Relaxed structures: Fm-3m ErAs(100) on Fm-3m ScN(100)

5 cells of ErAs(100) on 8 of ScN(100), with [031] along [001]; the film is strained by −0.7% and −0.7% in the plane and +0.4% along its normal. The learned potential PET-MAD placed the film on the substrate, for up to three pairs of terminations. DFT then relaxed up to 6 Å on each side of the interface, with the rest of the substrate held and the rest of the film rigid, and the same atoms of each slab alone.

The interface (25 As, 25 Er, 80 N and 80 Sc atoms), relaxed in r2SCAN+rVV10:
210
Lattice="6.3688 6.3688 0 -6.3688 6.3688 0 0 0 48" pbc="T T F"
N -3.184 3.183 6.607
N 0 3.183 6.607
Sc -1.592 4.775 6.634
Sc 1.592 4.775 6.634
N -3.184 6.367 6.607
N 0 6.367 6.607
N 3.185 6.367 6.607
Sc -4.777 7.96 6.634
Sc -1.592 7.96 6.634
Sc 1.592 7.96 6.634
Sc 4.777 7.96 6.634
N -3.184 9.552 6.607
N 0 9.552 6.607
Sc -1.592 11.144 6.634
Sc 1.592 11.144 6.634
N 0 12.736 6.607
N 1.591 1.591 8.791
Sc -3.182 3.185 8.807
Sc 0.003 3.185 8.807
N -1.594 4.775 8.791
N 1.591 4.775 8.791
N 4.775 4.775 8.791
Sc -6.366 6.369 8.807
Sc -3.182 6.369 8.807
Sc 0.003 6.369 8.807
Sc 3.187 6.369 8.807
N -1.594 7.96 8.791
N 1.591 7.96 8.791
N 4.775 7.96 8.791
Sc -3.182 9.553 8.807
Sc 0.003 9.553 8.807
N 1.591 11.144 8.791
N 0 0 11.027
Sc -1.592 1.592 11.027
Sc 1.592 1.592 11.027
N -3.184 3.184 11.027
N 0 3.184 11.027
N 3.184 3.184 11.027
Sc -4.777 4.777 11.027
Sc -1.592 4.777 11.027
Sc 1.592 4.777 11.027
Sc 4.777 4.777 11.027
N -3.184 6.369 11.027
N 0 6.369 11.027
N 3.184 6.369 11.027
Sc -1.592 7.961 11.027
Sc 1.592 7.961 11.027
N 0 9.553 11.027
Sc 0 0 13.278
N -1.592 1.592 13.278
N 1.592 1.592 13.278
Sc -3.184 3.184 13.278
Sc 0 3.184 13.278
Sc 3.184 3.184 13.278
N -4.777 4.777 13.278
N -1.592 4.777 13.278
N 1.592 4.777 13.278
N 4.777 4.777 13.278
Sc -3.184 6.369 13.278
Sc 0 6.369 13.278
Sc 3.184 6.369 13.278
N -1.592 7.961 13.278
N 1.592 7.961 13.278
Sc 0 9.553 13.278
N 0 0 15.53
Sc -1.592 1.592 15.53
Sc 1.592 1.592 15.53
N -3.184 3.184 15.53
N 0 3.184 15.53
N 3.184 3.184 15.53
Sc -4.777 4.777 15.53
Sc -1.592 4.777 15.53
Sc 1.592 4.777 15.53
Sc 4.777 4.777 15.53
N -3.184 6.369 15.53
N 0 6.369 15.53
N 3.184 6.369 15.53
Sc -1.592 7.961 15.53
Sc 1.592 7.961 15.53
N 0 9.553 15.53
Sc 0 0 17.782
N -1.592 1.592 17.782
N 1.592 1.592 17.782
Sc -3.184 3.184 17.782
Sc 0 3.184 17.782
Sc 3.184 3.184 17.782
N -4.777 4.777 17.782
N -1.592 4.777 17.782
N 1.592 4.777 17.782
N 4.777 4.777 17.782
Sc -3.184 6.369 17.782
Sc 0 6.369 17.782
Sc 3.184 6.369 17.782
N -1.592 7.961 17.782
N 1.592 7.961 17.782
Sc 0 9.553 17.782
N 0 0 20.033
Sc -1.592 1.592 20.033
Sc 1.592 1.592 20.033
N -3.184 3.184 20.033
N 0 3.184 20.033
N 3.184 3.184 20.033
Sc -4.777 4.777 20.033
Sc -1.592 4.777 20.033
Sc 1.592 4.777 20.033
Sc 4.777 4.777 20.033
N -3.184 6.369 20.033
N 0 6.369 20.033
N 3.184 6.369 20.033
Sc -1.592 7.961 20.033
Sc 1.592 7.961 20.033
N 0 9.553 20.033
N -4.776 7.959 22.237
Sc -0.009 3.186 22.267
Sc 3.188 3.191 22.265
N -4.766 4.767 22.276
N -1.593 4.774 22.268
N 1.581 4.787 22.267
N 4.778 4.779 22.267
Sc -3.178 6.363 22.268
Sc -0.001 6.374 22.275
Sc 3.18 6.371 22.276
N -1.583 7.971 22.27
N 1.591 7.963 22.302
N 4.766 7.95 22.273
Sc 3.182 9.548 22.277
Sc 0.006 9.554 22.277
Sc -0.003 12.729 22.268
Sc -4.779 7.956 24.437
N -0.026 3.172 24.483
N 3.179 3.211 24.478
Sc -1.595 4.772 24.517
Sc 1.576 4.807 24.51
Sc 4.781 4.781 24.515
N -3.158 6.37 24.491
Sc 4.745 7.943 24.528
Sc -1.564 7.977 24.518
Sc 1.61 11.116 24.536
N 0.008 12.712 24.495
N 0.003 6.399 24.556
N 3.153 6.38 24.557
Sc 1.59 7.965 24.552
N 3.174 9.523 24.567
N 0.031 9.552 24.564
N -4.766 7.963 26.52
Sc 0.012 3.118 26.625
Sc 3.116 3.187 26.611
Sc -3.179 6.443 26.641
N 1.494 4.728 26.687
N -1.575 4.757 26.674
N 4.767 4.784 26.671
Sc -6.3 6.378 26.651
N 4.823 7.858 26.731
N -1.652 8.068 26.704
Sc -3.12 3.221 26.84
N -4.668 4.837 26.753
Sc -0.055 6.317 26.801
Sc 3.213 6.306 26.812
Sc -0.061 9.611 26.827
N 1.564 7.955 27.11
Er 1.491 7.945 29.471
As 1.45 1.591 29.635
As -2.361 2.921 29.715
As 2.806 5.395 29.698
As -1.088 6.616 29.683
As 0.129 10.486 29.703
Er -3.722 5.356 29.813
Er 5.243 6.746 29.825
Er 0.239 4.178 29.852
Er -2.31 9.153 29.851
Er 1.456 1.578 32.613
Er -2.393 2.853 32.588
As 0.194 4.127 32.616
As -3.645 5.408 32.604
Er 2.734 5.433 32.586
Er -1.061 6.677 32.584
As 5.285 6.684 32.609
As 1.459 7.947 32.573
As -2.365 9.214 32.615
Er 0.192 10.47 32.587
As 1.459 1.581 35.463
As -2.362 2.854 35.463
Er 0.185 4.128 35.463
Er -3.636 5.402 35.463
As 2.733 5.402 35.463
As -1.089 6.676 35.463
Er 5.28 6.676 35.463
Er 1.459 7.949 35.463
Er -2.362 9.223 35.463
As 0.185 10.497 35.463
Er 1.456 1.583 38.389
Er -2.365 2.857 38.389
As 0.181 4.132 38.357
As -3.64 5.405 38.357
Er 2.73 5.404 38.389
Er -1.091 6.678 38.389
As 5.276 6.679 38.357
As 1.455 7.953 38.357
As -2.366 9.227 38.357
Er 0.183 10.499 38.389
Er 0.181 4.133 41.197
Er -3.64 5.407 41.197
Er 5.276 6.68 41.197
Er 1.455 7.954 41.197
Er -2.366 9.228 41.197
As 1.456 1.585 41.35
As -2.365 2.859 41.35
As 2.73 5.406 41.35
As -1.091 6.68 41.35
As 0.183 10.501 41.35

The strained slab of Fm-3m ErAs(100) alone (25 As and 25 Er atoms), relaxed in r2SCAN+rVV10:
50
Lattice="6.3688 6.3688 0 -6.3688 6.3688 0 0 0 25.6" pbc="T T F"
As 1.455 1.576 6.997
As -2.366 2.85 6.997
As 2.729 5.398 6.997
As -1.092 6.671 6.997
As 0.181 10.493 6.997
Er 0.181 4.124 7.163
Er -3.64 5.398 7.163
Er 5.276 6.672 7.163
Er 1.455 7.945 7.163
Er -2.366 9.219 7.163
Er 1.455 1.576 9.917
Er -2.366 2.85 9.917
As 0.182 4.124 9.948
As -3.64 5.397 9.948
Er 2.729 5.397 9.917
Er -1.092 6.671 9.917
As 5.277 6.671 9.948
As 1.455 7.945 9.948
As -2.366 9.219 9.948
Er 0.182 10.492 9.917
As 1.456 1.576 12.8
As -2.366 2.85 12.8
Er 0.182 4.123 12.8
Er -3.64 5.397 12.8
As 2.729 5.397 12.8
As -1.092 6.671 12.8
Er 5.277 6.671 12.8
Er 1.455 7.945 12.8
Er -2.366 9.218 12.8
As 0.182 10.492 12.8
Er 1.453 1.578 15.727
Er -2.368 2.852 15.727
As 0.178 4.127 15.695
As -3.643 5.401 15.695
Er 2.727 5.399 15.727
Er -1.094 6.673 15.727
As 5.273 6.674 15.695
As 1.452 7.948 15.695
As -2.369 9.222 15.695
Er 0.179 10.494 15.727
Er 0.178 4.128 18.534
Er -3.644 5.402 18.534
Er 5.273 6.675 18.534
Er 1.452 7.949 18.534
Er -2.37 9.223 18.534
As 1.453 1.58 18.687
As -2.368 2.854 18.687
As 2.727 5.401 18.687
As -1.095 6.675 18.687
As 0.179 10.496 18.687
